Relaxed structures from a DFT study of Zn on Co's site at the prismatic ⟨a⟩ edge dislocation in Co (P63/mmc)

They can include metastable forms and reference structures, such as a clean host or a free molecule. Learned potentials proposed many of the starting structures, and made any amorphous part.

The defect in the dipole's cell (Co647Zn, net moment 1070.6 μB), relaxed in RPBE with the first 418 atoms held:
648
Lattice="34.2018 0 0 1.196 26.1624 0 0 0 8.156" pbc="T T T"
Co 30.947 1.248 0.001
Co 15.282 1.448 0.001
Co 33.582 1.363 0.001
Co 2.027 1.491 0.001
Co 4.681 1.609 0.001
Co 12.645 1.569 0.001
Co 7.336 1.68 0.001
Co 10.004 1.654 0.001
Co 29.584 3.343 0.001
Co 19.279 3.416 0.001
Co 32.184 3.433 0.001
Co 0.604 3.548 0.001
Co 16.681 3.523 0.001
Co 14.055 3.643 0.001
Co 3.256 3.677 0.001
Co 5.948 3.788 0.001
Co 8.689 3.794 0.001
Co 11.393 3.764 0.001
Co 20.625 5.539 0.001
Co 23.17 5.476 0.001
Co 25.712 5.454 0
Co 28.258 5.478 0
Co 30.814 5.542 0
Co 18.069 5.632 0.001
Co 33.387 5.639 0
Co 15.489 5.74 0.001
Co 1.791 5.756 0
Co 4.462 5.893 0
Co 12.86 5.859 0.001
Co 7.307 5.96 0.001
Co 10.089 5.976 0.001
Co 24.451 7.643 0
Co 26.961 7.641 0
Co 21.945 7.691 0.001
Co 29.471 7.686 0
Co 19.448 7.778 0.001
Co 31.973 7.774 0
Co 16.964 7.889 0.001
Co 34.456 7.896 0.001
Co 14.511 8.026 0.001
Co 2.693 8.055 0.001
Co 12.108 8.194 0.001
Co 5.075 8.252 0.001
Co 7.418 8.374 0.002
Co 9.756 8.363 0.001
Co 25.699 9.824 0
Co 28.177 9.848 0
Co 20.755 9.941 0.001
Co 23.222 9.857 0
Co 30.647 9.928 0
Co 33.101 10.05 0.001
Co 18.301 10.056 0.001
Co 1.332 10.203 0.001
Co 15.864 10.191 0.001
Co 13.442 10.341 0.001
Co 3.75 10.373 0.001
Co 6.172 10.517 0.001
Co 11.025 10.488 0.001
Co 8.597 10.565 0.001
Co 31.811 12.207 0.001
Co 17.148 12.363 0.001
Co 34.24 12.359 0.001
Co 2.466 12.515 0.001
Co 14.72 12.501 0.001
Co 4.905 12.645 0.001
Co 12.286 12.629 0.001
Co 7.365 12.718 0.001
Co 9.833 12.71 0.001
Co 32.974 14.515 0.001
Co 1.202 14.665 0.001
Co 3.648 14.791 0.001
Co 13.531 14.785 0.001
Co 6.114 14.875 0.001
Co 8.594 14.902 0.001
Co 11.071 14.87 0.001
Co 34.119 16.813 0.001
Co 2.369 16.935 0.001
Co 4.845 17.024 0.001
Co 12.322 17.026 0.001
Co 7.337 17.072 0.001
Co 9.833 17.072 0.001
Co 1.031 19.062 0.001
Co 3.535 19.158 0.001
Co 6.054 19.223 0.001
Co 8.577 19.248 0.001
Co 11.097 19.229 0.001
Co 13.61 19.169 0.001
Co 2.163 21.256 0.001
Co 4.732 21.344 0.001
Co 7.291 21.399 0.001
Co 9.845 21.406 0.001
Co 12.396 21.365 0.001
Co 34.966 23.315 0.001
Co 3.377 23.429 0.001
Co 5.975 23.517 0.001
Co 11.141 23.542 0.001
Co 13.726 23.47 0.001
Co 8.561 23.56 0.001
Co 33.546 25.354 0.001
Co 1.986 25.481 0.001
Co 15.089 25.548 0.001
Co 4.62 25.599 0.001
Co 12.473 25.646 0.001
Co 7.243 25.683 0.001
Co 9.857 25.705 0.001
Co 32.291 0.679 2.04
Co 0.731 0.806 2.04
Co 3.376 0.924 2.04
Co 13.939 0.867 2.04
Co 6.025 1.021 2.04
Co 8.662 1.047 2.04
Co 11.309 0.97 2.04
Co 28.304 2.644 2.04
Co 30.901 2.732 2.04
Co 17.96 2.802 2.04
Co 33.513 2.845 2.04
Co 15.352 2.922 2.04
Co 1.942 2.969 2.04
Co 12.724 3.042 2.04
Co 4.597 3.087 2.04
Co 10.064 3.137 2.04
Co 7.308 3.195 2.04
Co 21.884 4.802 2.04
Co 24.435 4.759 2.039
Co 26.988 4.764 2.04
Co 29.547 4.817 2.04
Co 19.329 4.884 2.04
Co 32.116 4.905 2.04
Co 0.498 5.011 2.04
Co 16.766 4.986 2.04
Co 3.113 5.12 2.04
Co 14.178 5.092 2.04
Co 5.794 5.2 2.04
Co 8.76 5.176 2.04
Co 11.54 5.184 2.04
Co 23.183 6.936 2.039
Co 25.704 6.915 2.039
Co 28.227 6.94 2.039
Co 20.671 6.998 2.04
Co 30.746 7.003 2.039
Co 18.172 7.089 2.04
Co 33.251 7.098 2.04
Co 1.523 7.213 2.04
Co 15.695 7.195 2.04
Co 3.937 7.349 2.04
Co 13.263 7.314 2.04
Co 10.896 7.438 2.04
Co 6.281 7.463 2.041
Co 8.582 7.479 2.041
Co 21.96 9.141 2.04
Co 24.448 9.093 2.039
Co 26.944 9.091 2.039
Co 29.437 9.137 2.039
Co 19.489 9.227 2.04
Co 31.914 9.225 2.04
Co 17.037 9.339 2.04
Co 34.367 9.346 2.04
Co 2.593 9.495 2.04
Co 14.605 9.47 2.04
Co 12.192 9.616 2.04
Co 5.001 9.655 2.04
Co 9.791 9.741 2.04
Co 7.399 9.761 2.041
Co 30.635 11.369 2.039
Co 18.31 11.501 2.04
Co 33.081 11.494 2.04
Co 1.31 11.644 2.04
Co 15.879 11.634 2.04
Co 3.734 11.798 2.04
Co 13.454 11.774 2.04
Co 6.161 11.919 2.04
Co 11.028 11.897 2.04
Co 8.596 11.958 2.04
Co 31.818 13.644 2.04
Co 34.246 13.8 2.04
Co 14.705 13.942 2.04
Co 2.472 13.952 2.04
Co 4.911 14.076 2.04
Co 7.362 14.142 2.04
Co 9.819 14.136 2.04
Co 12.267 14.062 2.04
Co 1.183 16.109 2.04
Co 3.635 16.233 2.04
Co 13.528 16.227 2.04
Co 6.105 16.314 2.04
Co 8.584 16.34 2.04
Co 11.061 16.309 2.04
Co 2.308 18.386 2.04
Co 4.811 18.475 2.04
Co 7.321 18.523 2.04
Co 9.83 18.522 2.04
Co 12.336 18.475 2.04
Co 35.093 20.521 2.04
Co 3.465 20.619 2.04
Co 13.654 20.628 2.04
Co 6.022 20.685 2.04
Co 8.568 20.71 2.04
Co 11.11 20.689 2.04
Co 2.094 22.727 2.04
Co 4.695 22.818 2.04
Co 12.416 22.836 2.04
Co 7.276 22.873 2.04
Co 9.846 22.879 2.04
Co 34.897 24.797 2.04
Co 3.33 24.912 2.04
Co 5.953 25.005 2.04
Co 8.555 25.049 2.04
Co 11.148 25.03 2.04
Co 13.756 24.95 2.04
Co 30.947 1.248 4.079
Co 15.282 1.448 4.079
Co 33.582 1.363 4.079
Co 2.027 1.491 4.079
Co 4.681 1.609 4.079
Co 12.645 1.569 4.079
Co 7.336 1.68 4.079
Co 10.004 1.654 4.079
Co 29.584 3.343 4.079
Co 19.279 3.416 4.079
Co 32.184 3.433 4.079
Co 0.604 3.548 4.078
Co 16.681 3.523 4.079
Co 14.055 3.643 4.079
Co 3.256 3.677 4.079
Co 5.948 3.788 4.079
Co 8.689 3.794 4.079
Co 11.393 3.764 4.079
Co 20.625 5.539 4.079
Co 23.17 5.476 4.079
Co 25.712 5.454 4.078
Co 28.258 5.478 4.078
Co 30.814 5.542 4.078
Co 18.069 5.632 4.079
Co 33.387 5.639 4.078
Co 15.489 5.74 4.079
Co 1.791 5.756 4.078
Co 4.462 5.893 4.078
Co 12.86 5.859 4.079
Co 7.307 5.96 4.079
Co 10.089 5.976 4.079
Co 24.451 7.643 4.078
Co 26.961 7.641 4.078
Co 21.945 7.691 4.079
Co 29.471 7.686 4.078
Co 19.448 7.778 4.079
Co 31.973 7.774 4.078
Co 16.964 7.889 4.079
Co 34.456 7.897 4.079
Co 14.511 8.026 4.079
Co 2.693 8.055 4.079
Co 12.108 8.194 4.079
Co 5.075 8.252 4.079
Co 7.418 8.374 4.08
Co 9.756 8.363 4.079
Co 25.699 9.824 4.078
Co 28.177 9.848 4.078
Co 20.755 9.941 4.079
Co 23.222 9.857 4.078
Co 30.647 9.928 4.078
Co 33.101 10.05 4.079
Co 18.301 10.056 4.079
Co 1.332 10.203 4.079
Co 15.864 10.191 4.079
Co 13.442 10.341 4.079
Co 3.75 10.373 4.079
Co 6.172 10.517 4.079
Co 11.025 10.488 4.079
Co 8.597 10.565 4.079
Co 31.811 12.207 4.079
Co 17.148 12.363 4.079
Co 34.24 12.359 4.079
Co 2.466 12.515 4.079
Co 14.72 12.501 4.079
Co 4.905 12.645 4.079
Co 12.286 12.629 4.079
Co 7.365 12.718 4.079
Co 9.833 12.71 4.079
Co 32.974 14.515 4.079
Co 1.202 14.665 4.079
Co 3.648 14.791 4.079
Co 13.531 14.785 4.079
Co 6.114 14.875 4.079
Co 8.594 14.902 4.079
Co 11.071 14.87 4.079
Co 34.119 16.813 4.079
Co 2.369 16.935 4.079
Co 4.845 17.024 4.079
Co 12.322 17.026 4.079
Co 7.337 17.072 4.079
Co 9.833 17.072 4.079
Co 1.031 19.062 4.079
Co 3.535 19.158 4.079
Co 6.054 19.223 4.079
Co 8.577 19.248 4.079
Co 11.097 19.229 4.079
Co 13.61 19.169 4.079
Co 2.163 21.256 4.079
Co 4.732 21.344 4.079
Co 7.291 21.399 4.079
Co 9.845 21.406 4.079
Co 12.396 21.365 4.079
Co 34.966 23.315 4.079
Co 3.377 23.429 4.079
Co 5.975 23.517 4.079
Co 11.141 23.542 4.079
Co 13.726 23.47 4.079
Co 8.561 23.56 4.079
Co 33.546 25.354 4.079
Co 1.986 25.481 4.079
Co 15.089 25.548 4.079
Co 4.62 25.599 4.079
Co 12.473 25.646 4.079
Co 7.243 25.683 4.079
Co 9.857 25.705 4.079
Co 32.291 0.679 6.118
Co 0.731 0.806 6.118
Co 3.376 0.924 6.118
Co 13.939 0.867 6.118
Co 6.025 1.021 6.118
Co 8.662 1.047 6.118
Co 11.309 0.97 6.118
Co 28.304 2.644 6.118
Co 30.901 2.732 6.118
Co 17.96 2.802 6.118
Co 33.513 2.845 6.118
Co 15.352 2.922 6.118
Co 1.942 2.969 6.118
Co 12.724 3.042 6.118
Co 4.597 3.087 6.118
Co 10.064 3.137 6.118
Co 7.308 3.195 6.118
Co 21.884 4.802 6.118
Co 24.435 4.759 6.117
Co 26.988 4.764 6.118
Co 29.547 4.817 6.118
Co 19.329 4.884 6.118
Co 32.116 4.905 6.118
Co 0.498 5.011 6.118
Co 16.766 4.986 6.118
Co 3.113 5.12 6.118
Co 14.178 5.092 6.118
Co 5.794 5.2 6.118
Co 8.76 5.176 6.118
Co 11.54 5.184 6.118
Co 23.183 6.936 6.117
Co 25.704 6.915 6.117
Co 28.227 6.94 6.117
Co 20.671 6.998 6.118
Co 30.746 7.003 6.117
Co 18.172 7.089 6.118
Co 33.251 7.098 6.118
Co 1.523 7.213 6.118
Co 15.695 7.195 6.118
Co 3.937 7.349 6.118
Co 13.263 7.314 6.118
Co 10.896 7.438 6.118
Co 6.281 7.463 6.119
Co 8.582 7.479 6.119
Co 21.96 9.141 6.118
Co 24.448 9.093 6.117
Co 26.944 9.091 6.117
Co 29.437 9.137 6.117
Co 19.489 9.227 6.118
Co 31.914 9.225 6.118
Co 17.037 9.339 6.118
Co 34.367 9.346 6.118
Co 2.593 9.495 6.118
Co 14.605 9.47 6.118
Co 12.192 9.616 6.118
Co 5.001 9.655 6.118
Co 9.791 9.741 6.118
Co 7.399 9.761 6.119
Co 30.635 11.369 6.117
Co 18.31 11.501 6.118
Co 33.081 11.494 6.118
Co 1.31 11.644 6.118
Co 15.879 11.634 6.118
Co 3.734 11.798 6.118
Co 13.454 11.774 6.118
Co 6.161 11.919 6.118
Co 11.028 11.897 6.118
Co 8.596 11.958 6.118
Co 31.818 13.644 6.118
Co 34.246 13.8 6.118
Co 14.705 13.942 6.118
Co 2.472 13.952 6.118
Co 4.911 14.076 6.118
Co 7.362 14.142 6.118
Co 9.819 14.136 6.118
Co 12.267 14.062 6.118
Co 1.183 16.109 6.118
Co 3.635 16.233 6.118
Co 13.528 16.227 6.118
Co 6.105 16.314 6.118
Co 8.584 16.34 6.118
Co 11.061 16.309 6.118
Co 2.308 18.386 6.118
Co 4.811 18.475 6.118
Co 7.321 18.523 6.118
Co 9.83 18.522 6.118
Co 12.336 18.475 6.118
Co 35.093 20.521 6.118
Co 3.465 20.619 6.118
Co 13.654 20.628 6.118
Co 6.022 20.685 6.118
Co 8.568 20.71 6.118
Co 11.11 20.689 6.118
Co 2.094 22.727 6.118
Co 4.695 22.818 6.118
Co 12.416 22.836 6.118
Co 7.276 22.873 6.118
Co 9.846 22.879 6.118
Co 34.897 24.797 6.118
Co 3.33 24.912 6.118
Co 5.953 25.005 6.118
Co 8.555 25.049 6.118
Co 11.148 25.03 6.118
Co 13.756 24.95 6.118
Co 23.132 1.127 0
Co 25.722 1.113 0
Co 20.534 1.203 0.001
Co 28.336 1.169 0.001
Co 17.912 1.323 0.002
Co 21.863 3.327 0.001
Co 24.431 3.284 0.001
Co 27 3.291 0.001
Co 24.465 12.026 0
Co 26.922 12.021 0
Co 22.015 12.099 0
Co 29.372 12.088 0
Co 19.577 12.222 0.001
Co 25.687 14.203 0
Co 28.121 14.248 0
Co 23.251 14.258 0
Co 20.826 14.387 0
Co 30.549 14.366 0
Co 18.401 14.531 0.001
Co 15.972 14.667 0.001
Co 24.481 16.406 0.004
Co 22.082 16.54 0.003
Co 29.276 16.515 0
Co 19.669 16.692 0.001
Co 31.687 16.666 0.001
Co 17.24 16.828 0.001
Co 14.791 16.941 0.001
Co 23.356 18.725 0.004
Co 25.667 18.666 0.02
Co 27.978 18.706 0.001
Co 30.335 18.815 0
Co 32.755 18.944 0.001
Co 18.574 18.972 0.001
Co 16.102 19.081 0.001
Co 22.694 20.967 0.032
Co 25.804 20.986 0.029
Co 28.539 20.971 0.004
Co 31.185 21.042 0.001
Co 20.087 21.07 0.001
Co 33.786 21.148 0.001
Co 17.507 21.184 0.001
Co 14.948 21.286 0.001
Co 27.054 23.027 0.007
Co 21.552 23.121 0.006
Co 29.713 23.094 0.002
Co 18.923 23.247 0.002
Co 32.346 23.196 0.001
Co 16.317 23.369 0.001
Co 25.623 25.104 0.002
Co 22.997 25.16 0.002
Co 28.286 25.172 0
Co 30.917 25.249 0.001
Co 20.347 25.296 0
Co 17.713 25.426 0.001
Co 21.815 0.503 2.04
Co 24.422 0.453 2.04
Co 27.043 0.491 2.04
Co 19.194 0.615 2.04
Co 29.664 0.568 2.04
Co 16.569 0.744 2.04
Co 23.137 2.618 2.04
Co 25.715 2.603 2.04
Co 20.554 2.69 2.04
Co 23.212 11.294 2.039
Co 25.69 11.262 2.039
Co 28.169 11.288 2.039
Co 20.75 11.379 2.04
Co 26.916 13.446 2.039
Co 21.991 13.532 2.039
Co 24.447 13.45 2.039
Co 29.376 13.519 2.039
Co 19.558 13.662 2.04
Co 17.132 13.804 2.04
Co 25.672 15.596 2.039
Co 23.244 15.665 2.039
Co 28.103 15.651 2.039
Co 20.826 15.819 2.039
Co 30.525 15.792 2.04
Co 18.408 15.974 2.04
Co 32.947 15.957 2.04
Co 15.976 16.111 2.04
Co 24.493 17.8 2.039
Co 26.842 17.778 2.039
Co 29.188 17.922 2.039
Co 22.148 17.958 2.039
Co 19.751 18.137 2.039
Co 31.578 18.105 2.04
Co 17.307 18.278 2.04
Co 34.025 18.262 2.04
Co 14.829 18.39 2.04
Co 24.289 20.223 2.039
Co 27.071 20.168 2.04
Co 21.4 20.294 2.039
Co 29.851 20.267 2.04
Co 18.781 20.426 2.04
Co 32.5 20.4 2.04
Co 16.206 20.537 2.04
Co 22.9 22.397 2.039
Co 25.66 22.38 2.04
Co 28.372 22.379 2.04
Co 20.22 22.523 2.04
Co 31.037 22.484 2.04
Co 17.596 22.646 2.04
Co 33.679 22.611 2.04
Co 14.998 22.754 2.04
Co 24.294 24.48 2.04
Co 26.972 24.503 2.04
Co 21.64 24.592 2.04
Co 29.615 24.563 2.04
Co 18.998 24.721 2.04
Co 32.256 24.671 2.04
Co 16.371 24.845 2.04
Co 22.692 20.966 4.047
Co 23.132 1.127 4.079
Co 25.722 1.113 4.079
Co 20.534 1.203 4.079
Co 28.336 1.169 4.078
Co 17.912 1.323 4.079
Co 21.863 3.327 4.079
Co 24.431 3.284 4.078
Co 27 3.291 4.079
Co 24.465 12.026 4.078
Co 26.922 12.021 4.078
Co 22.015 12.099 4.078
Co 29.372 12.088 4.078
Co 19.577 12.222 4.079
Co 25.686 14.203 4.077
Co 28.121 14.248 4.078
Co 23.251 14.258 4.078
Co 20.826 14.387 4.079
Co 30.549 14.367 4.079
Co 18.401 14.531 4.079
Co 15.972 14.667 4.079
Co 24.481 16.406 4.073
Co 26.875 16.407 4.08
Co 22.082 16.54 4.075
Co 29.276 16.515 4.078
Co 19.669 16.692 4.078
Co 31.687 16.666 4.079
Co 17.24 16.828 4.079
Co 14.791 16.941 4.079
Co 23.356 18.724 4.074
Co 25.667 18.667 4.056
Co 27.978 18.706 4.077
Co 20.995 18.836 4.081
Co 30.335 18.815 4.079
Co 32.755 18.944 4.079
Co 18.574 18.972 4.079
Co 16.102 19.081 4.079
Co 25.804 20.986 4.051
Co 28.539 20.971 4.076
Co 31.185 21.042 4.079
Co 20.087 21.07 4.079
Co 33.786 21.148 4.079
Co 17.507 21.184 4.079
Co 14.948 21.286 4.079
Co 24.27 22.941 4.096
Co 27.054 23.027 4.073
Co 21.552 23.121 4.073
Co 29.713 23.094 4.078
Co 18.923 23.247 4.078
Co 32.346 23.196 4.079
Co 16.317 23.369 4.079
Co 25.623 25.103 4.077
Co 22.997 25.16 4.078
Co 28.286 25.172 4.08
Co 30.917 25.249 4.079
Co 20.347 25.296 4.079
Co 17.713 25.426 4.079
Co 21.814 0.503 6.118
Co 24.424 0.453 6.118
Co 27.046 0.494 6.118
Co 19.191 0.619 6.118
Co 29.664 0.568 6.118
Co 16.568 0.745 6.118
Co 23.137 2.618 6.118
Co 25.715 2.604 6.118
Co 20.554 2.691 6.118
Co 23.212 11.294 6.117
Co 25.69 11.261 6.117
Co 28.17 11.289 6.117
Co 20.75 11.379 6.118
Co 26.917 13.446 6.117
Co 21.992 13.53 6.117
Co 24.448 13.451 6.117
Co 29.376 13.52 6.117
Co 19.558 13.662 6.118
Co 17.131 13.804 6.118
Co 25.671 15.595 6.117
Co 23.246 15.665 6.117
Co 28.1 15.652 6.117
Co 20.829 15.818 6.117
Co 30.524 15.793 6.117
Co 18.409 15.973 6.118
Co 32.947 15.957 6.118
Co 15.976 16.111 6.118
Co 24.501 17.778 6.117
Co 26.838 17.789 6.117
Co 22.144 17.946 6.117
Co 29.186 17.924 6.117
Co 19.747 18.134 6.117
Co 31.577 18.106 6.118
Co 17.307 18.278 6.118
Co 34.024 18.262 6.118
Co 14.829 18.39 6.118
Co 27.116 20.179 6.119
Co 21.394 20.298 6.117
Zn 24.258 20.255 6.117
Co 29.85 20.269 6.118
Co 18.783 20.425 6.118
Co 32.5 20.399 6.118
Co 16.205 20.537 6.118
Co 22.848 22.427 6.118
Co 25.709 22.398 6.117
Co 28.378 22.382 6.118
Co 20.211 22.525 6.118
Co 31.039 22.485 6.118
Co 17.595 22.646 6.118
Co 33.679 22.612 6.118
Co 14.998 22.754 6.118
Co 24.295 24.487 6.118
Co 26.973 24.502 6.118
Co 21.637 24.593 6.118
Co 29.617 24.564 6.118
Co 18.997 24.721 6.118
Co 32.257 24.671 6.118
Co 16.371 24.845 6.118
Co 24.27 22.942 8.139
Co 26.875 16.407 8.154
Co 20.995 18.836 8.154
